Relaxed structures: Pm-3m BaMoO3(110) on F-43m SiGe(110)

1 cell of BaMoO3(110) on 1 of SiGe(110), with [001] along [1-10]; the film is strained by −3.0% and −3.0% in the plane and +2.5% along its normal. The learned potential PET-MAD placed the film on the substrate, for up to three pairs of terminations. DFT then relaxed up to 6 Å on each side of the interface, with the rest of the substrate held and the rest of the film rigid, and the same atoms of each slab alone.

The interface (5 Ba, 12 Ge, 2 H, 5 Mo, 15 O and 12 Si atoms), relaxed in r2SCAN+rVV10:
51
Lattice="3.9106 0 0 0 5.5305 0 0 0 51.84" pbc="T T F"
H 0.014 0.519 6.735
H 1.962 3.64 6.705
Si 0.007 1.399 7.942
Ge 1.963 2.748 7.957
Ge 0.007 0.002 9.877
Si 1.961 4.153 9.876
Si 0.003 1.384 11.83
Ge 1.959 2.767 11.832
Ge 0 0 13.786
Si 1.955 4.148 13.786
Si 0 1.383 15.741
Ge 1.955 2.765 15.741
Ge 0 0 17.696
Si 1.955 4.148 17.696
Si 0 1.383 19.652
Ge 1.955 2.765 19.652
Ge 0 0 21.607
Si 1.955 4.148 21.607
Si 0 1.383 23.562
Ge 1.955 2.765 23.562
Ge 3.905 0.009 25.528
Si 1.951 4.158 25.512
Ge 1.928 2.76 27.443
Si 3.891 1.397 27.493
Si 2.065 4.218 29.324
Ge 0.005 0.092 29.489
O 2.552 3.357 30.712
Ba 0.796 2.097 32.01
Mo 2.85 4.862 32.129
O 0.887 4.864 32.201
O 2.833 0.719 33.553
O 2.812 3.47 33.621
O 0.861 2.047 35.016
Mo 2.815 2.037 34.99
Ba 0.866 4.811 35.014
O 2.817 0.673 36.48
O 2.817 3.437 36.49
Ba 0.861 2.076 37.936
O 0.861 4.841 37.934
Mo 2.817 4.841 37.935
O 2.818 0.691 39.396
O 2.814 3.461 39.397
O 0.861 2.077 40.867
Mo 2.816 2.07 40.861
Ba 0.859 4.857 40.852
O 2.819 3.514 42.247
O 2.814 0.725 42.34
Mo 2.813 4.67 43.8
O 0.858 4.827 43.753
Ba 0.858 1.99 43.889
O 2.817 3.51 45.144

The strained slab of Pm-3m BaMoO3(110) alone (5 Ba, 5 Mo and 15 O atoms), relaxed in r2SCAN+rVV10:
25
Lattice="3.9106 0 0 0 5.5305 0 0 0 28" pbc="T T F"
O 2.805 3.474 6.827
Ba 0.849 1.999 7.997
Mo 2.804 4.686 8.149
O 0.849 4.81 8.169
O 2.804 0.714 9.578
O 2.805 3.526 9.752
Mo 2.805 2.043 11.056
O 0.849 2.058 11.062
Ba 0.849 4.835 11.078
O 2.805 0.684 12.525
O 2.805 3.447 12.57
Ba 0.849 2.088 13.997
O 0.849 4.854 13.996
Mo 2.805 4.854 13.996
O 2.806 0.703 15.457
O 2.802 3.474 15.458
O 0.849 2.089 16.928
Mo 2.804 2.082 16.922
Ba 0.846 4.869 16.913
O 2.807 3.526 18.308
O 2.802 0.738 18.401
O 0.846 4.839 19.814
Mo 2.801 4.682 19.861
Ba 0.845 2.002 19.95
O 2.804 3.522 21.205
